Relaxed crystal structures

Fe2O3 (Pna21), relaxed in HSE06:
{"group": "Pna2_1", "cell": {"a": 5.071, "b": 8.787, "c": 9.507}, "sites": [["Fe", "4a", 0.2005, 0.1516, 0.5807], ["Fe", "4a", 0.6857, 0.0347, 0.7933], ["Fe", "4a", 0.1842, 0.1497, -0.0014], ["Fe", "4a", 0.8041, 0.1596, 0.3054], ["O", "4a", 0.9758, 0.3262, 0.4236], ["O", "4a", 0.5138, 0.4875, 0.4274], ["O", "4a", 0.6491, 0.9973, 0.1976], ["O", "4a", 0.1507, 0.1615, 0.1935], ["O", "4a", 0.8515, 0.1682, 0.6673], ["O", "4a", 0.5303, 0.1688, 0.9329]]}

Fe7TiO12 (Cm), relaxed in r2SCAN+U:
{"group": "Cm", "cell": {"a": 10.315, "b": 5.905, "c": 14.665, "beta": 104.12}, "sites": [["Fe", "2a", 0.5, 0, 0], ["Fe", "4b", 0.2507, 0.2332, -0.0017], ["Fe", "2a", 0.7323, 0, 0.2033], ["Fe", "2a", 0.2767, 0, 0.3235], ["Fe", "4b", 0.5196, 0.2443, 0.3205], ["Fe", "2a", 0.177, 0, 0.5279], ["Fe", "2a", 0.7162, 0, 0.6511], ["Fe", "4b", 0.4656, 0.248, 0.6472], ["Fe", "2a", 0.261, 0, 0.7811], ["Fe", "2a", 0.613, 0, 0.822], ["Fe", "2a", 0.955, 0, 0.8655], ["Ti", "2a", 0.0409, 0, 0.1297], ["Ti", "2a", 0.8161, 0, 0.4574], ["O", "2a", 0.4128, 0, 0.2562], ["O", "2a", 0.5255, 0, 0.5849], ["O", "2a", 0.687, 0, 0.0699], ["O", "2a", 0.1761, 0, 0.0702], ["O", "4b", 0.4417, 0.256, 0.0663], ["O", "2a", 0.9224, 0, 0.2347], ["O", "4b", 0.1489, 0.2287, 0.2349], ["O", "2a", 0.1322, 0, 0.3946], ["O", "2a", 0.6378, 0, 0.3938], ["O", "4b", 0.3754, 0.2662, 0.3937], ["O", "2a", 0.0123, 0, 0.5667], ["O", "4b", 0.7817, 0.2363, 0.5623], ["O", "2a", 0.9105, 0, 0.7304], ["O", "2a", 0.4175, 0, 0.7343], ["O", "4b", 0.6524, 0.2485, 0.7384], ["O", "2a", 0.3085, 0, 0.9136], ["O", "2a", 0.7941, 0, 0.905], ["O", "4b", 0.5591, 0.2328, 0.9079]]}

Fe7TiO12 (C2/m), relaxed in r2SCAN+U:
{"group": "C2/m", "cell": {"a": 10.307, "b": 5.854, "c": 14.318, "beta": 90.82}, "sites": [["Fe", "2a", 0, 0, 0], ["Fe", "4i", 0.3285, 0, 0.0458], ["Fe", "4i", 0.8342, 0, 0.1737], ["Fe", "8j", 0.5859, 0.2316, 0.1746], ["Fe", "4i", 0.9997, 0, 0.3741], ["Fe", "2d", 0.5, 0, 0.5], ["Fe", "4f", 0.25, 0.25, 0.5], ["Ti", "4i", 0.3323, 0, 0.3076], ["O", "4i", 0.6646, 0, 0.435], ["O", "4i", 0.673, 0, 0.0872], ["O", "4i", 0.1552, 0, 0.0842], ["O", "8j", 0.9222, 0.2366, 0.0857], ["O", "4i", 0, 0, 0.244], ["O", "4i", 0.4869, 0, 0.2478], ["O", "8j", 0.7553, 0.2565, 0.2431], ["O", "4i", 0.1763, 0, 0.4125], ["O", "8j", 0.4099, 0.2357, 0.4135]]}
